Relaxed structures from a DFT study of an adlayer of MeCp on Si-terminated ZrSi2(021) (axes c < a < b)

They can include metastable forms and reference structures, such as a clean host or a free molecule. Learned potentials proposed many of the starting structures, and made any amorphous part.

A slab (C30H35Si36Zr18), relaxed in rev-vdW-DF2 with the first 30 atoms held:
119
Lattice="9.9472 0 0 -3.7619 9.2084 0 0 0 27.5" pbc="T T F"
Si 2.498 0.55 6
Si 4.559 3.619 6
Si 6.621 6.689 6
Si 7.399 1.712 6.352
Si -0.487 4.781 6.352
Si 1.575 7.851 6.352
Zr 9.669 0.187 7.045
Zr 1.783 3.256 7.045
Zr 3.845 6.326 7.045
Zr 4.782 1.242 7.301
Zr 6.844 4.311 7.301
Zr -1.041 7.381 7.301
Si -0.833 2.787 7.993
Si 1.229 5.856 7.993
Si 3.291 8.926 7.993
Si 2.007 0.879 8.345
Si 4.068 3.949 8.345
Si 6.13 7.018 8.345
Si 5.917 2.707 9.291
Si -1.969 5.777 9.291
Si 0.093 8.846 9.291
Si 8.756 0.8 9.642
Si 0.871 3.869 9.642
Si 2.932 6.939 9.642
Zr 3.141 2.345 10.335
Zr 5.202 5.414 10.335
Zr -2.683 8.484 10.335
Zr 6.14 0.33 10.591
Zr 8.202 3.4 10.591
Zr 0.316 6.469 10.591
Si 0.502 1.892 11.235
Si 2.569 4.959 11.239
Si 4.627 8.027 11.252
Si -0.355 9.139 11.649
Si 5.46 3.019 11.653
Si -2.42 6.078 11.664
Si 7.287 1.811 12.618
Si -0.621 4.883 12.634
Si 1.475 7.911 12.602
Si 2.259 2.937 12.833
Si -3.537 9.108 13.025
Si 4.33 5.954 13.05
Zr 4.654 1.325 13.572
Zr 6.663 4.411 13.651
Zr -1.201 7.511 13.65
Zr -0.351 2.512 13.841
Zr 1.681 5.495 13.829
Zr 3.76 8.613 13.824
Si 2.046 1.063 14.388
Si 3.893 3.819 14.431
Si 6.084 7.095 14.353
Si 7.064 1.879 15.149
Si 1.228 7.956 15.097
Si -0.901 4.998 15.164
C 1.565 2.395 15.832
H 0.464 2.74 15.824
H 1.669 4.598 15.815
H 3.962 7.822 15.802
C 2.389 3.719 15.917
C 5.083 7.62 15.948
H 4.777 5.434 16.437
H 9.461 0.5 16.526
C 5.125 6.399 16.793
C 5.671 8.661 16.816
H 2.287 9.076 16.84
H 8.133 2.75 17.037
H 0.42 5.769 17.003
C 1.518 8.289 17.012
C 1.823 1.743 17.118
C 7.12 2.279 17.108
C -0.558 5.246 17.131
C 2.922 3.718 17.273
H 6.124 4.295 17.328
H 1.455 0.753 17.365
H 2.926 6.569 17.525
H 3.707 0.568 17.597
H 0.229 3.167 17.732
H 3.461 4.55 17.719
H -1.622 7.163 17.702
C 6.302 3.325 17.779
C 2.123 7.222 17.85
C 0.533 8.922 17.904
H 7.747 0.274 18.025
C 2.58 2.552 17.959
C -0.317 4.06 18.003
C -1.333 6.162 18.013
C 5.65 6.718 18.006
C 5.948 8.136 18.047
C 7.243 1.222 18.151
H 5.828 6.03 18.825
C 6.092 2.978 19.086
C 1.605 7.284 19.111
C 0.618 8.354 19.136
H -0.022 0.752 19.161
C -0.817 4.308 19.24
C 6.657 1.657 19.296
C -1.419 5.627 19.272
C -3.581 8.886 19.27
C 2.857 2.268 19.398
H 3.866 1.858 19.536
H -2.511 8.748 19.491
H 2.136 1.543 19.797
H 4.832 4.562 19.886
H 2.775 3.19 19.989
H 2.787 5.737 20.027
H 0.066 8.659 20.026
H -0.766 3.632 20.097
H 5.807 8.528 20.149
H 6.616 1.108 20.239
C 5.546 3.795 20.215
C 1.996 6.453 20.291
C -1.893 6.258 20.549
H 6.981 6.496 20.552
H 6.365 4.304 20.746
H 1.14 5.881 20.683
H -1.362 7.2 20.754
H 5.038 3.163 20.959
H 2.371 7.085 21.114
H -1.705 5.586 21.4

A slab (C30H35Si36Zr18), relaxed in rev-vdW-DF2 with the first 30 atoms held:
119
Lattice="9.9472 0 0 -3.7619 9.2084 0 0 0 27.5" pbc="T T F"
Si 2.498 0.55 6
Si 4.559 3.619 6
Si 6.621 6.689 6
Si 7.399 1.712 6.352
Si -0.487 4.781 6.352
Si 1.575 7.851 6.352
Zr 9.669 0.187 7.045
Zr 1.783 3.256 7.045
Zr 3.845 6.326 7.045
Zr 4.782 1.242 7.301
Zr 6.844 4.311 7.301
Zr -1.041 7.381 7.301
Si -0.833 2.787 7.993
Si 1.229 5.856 7.993
Si 3.291 8.926 7.993
Si 2.007 0.879 8.345
Si 4.068 3.949 8.345
Si 6.13 7.018 8.345
Si 5.917 2.707 9.291
Si -1.969 5.777 9.291
Si 0.093 8.846 9.291
Si 8.756 0.8 9.642
Si 0.871 3.869 9.642
Si 2.932 6.939 9.642
Zr 3.141 2.345 10.335
Zr 5.202 5.414 10.335
Zr -2.683 8.484 10.335
Zr 6.14 0.33 10.591
Zr 8.202 3.4 10.591
Zr 0.316 6.469 10.591
Si 2.572 4.957 11.245
Si 0.501 1.893 11.267
Si 4.628 8.033 11.253
Si 5.444 3.015 11.647
Si -2.422 6.09 11.645
Si -0.359 9.154 11.652
Si 7.278 1.796 12.622
Si -0.601 4.875 12.606
Si 1.465 7.939 12.608
Si 2.253 2.89 12.986
Si 4.371 6.013 12.957
Si -3.536 9.079 13.085
Zr 4.62 1.356 13.603
Zr 6.674 4.417 13.566
Zr -1.204 7.51 13.621
Zr 1.706 5.531 13.81
Zr 3.755 8.577 13.841
Zr -0.384 2.493 13.868
Si 4.011 3.994 14.269
Si 6.111 7.048 14.427
Si 1.982 0.958 14.52
Si 7.059 1.825 15.117
Si -0.889 4.972 15.067
Si 1.214 7.981 15.103
H 3.88 7.135 15.622
H 2.031 3.903 15.858
H 0.067 1.979 15.988
C 4.962 7.202 16.018
C 1.19 1.791 16.142
H 5.218 4.953 16.326
C 1.85 3.073 16.536
H 4.534 3.138 16.778
H 7.226 3.456 16.814
C 5.112 5.926 16.786
H 8.546 0.077 16.876
H 0.32 5.774 16.94
H 2.397 8.948 16.924
C 6.711 2.477 16.963
C -0.732 5.4 16.974
C 1.534 8.253 17.03
C 4.955 8.233 17.081
H -1.677 7.452 17.3
C 1.177 1.03 17.443
C 5.331 2.783 17.423
H 0.769 0.029 17.545
H 2.72 6.34 17.462
H 3.765 0.598 17.662
H -0.31 3.281 17.713
C -1.503 6.451 17.692
C 1.988 7.066 17.811
C 2.129 3.067 17.859
C -0.742 4.25 17.919
C 0.563 8.919 17.932
C 5.127 6.205 18.113
H 8.399 1.613 18.249
C 7.349 1.885 18.182
C 4.976 7.633 18.311
C 1.688 1.809 18.44
H 2.573 3.894 18.413
C 5.24 2.533 18.752
H 5.235 5.464 18.905
C -1.778 6.012 18.955
C -1.334 4.637 19.075
C 1.446 7.117 19.062
C 0.56 8.273 19.126
C 6.494 1.989 19.239
H 4.362 2.691 19.377
C 4.728 8.281 19.633
H 3.676 8.595 19.688
H -2.655 7.771 19.824
H 5.344 9.18 19.779
C 1.758 1.519 19.904
H -1.468 4.022 19.967
H 2.529 5.492 19.976
H -0.021 8.55 20.006
C -2.319 6.772 20.116
H 1.33 0.541 20.152
C 1.729 6.208 20.216
H 2.796 1.537 20.274
H 1.206 2.291 20.467
H 0.836 5.634 20.508
H 4.921 7.591 20.466
H 6.785 6.244 20.592
C 6.748 1.734 20.691
H 7.801 1.508 20.9
H -1.542 6.887 20.894
H 6.136 0.894 21.065
H 2.051 6.786 21.099
H 6.466 2.619 21.285
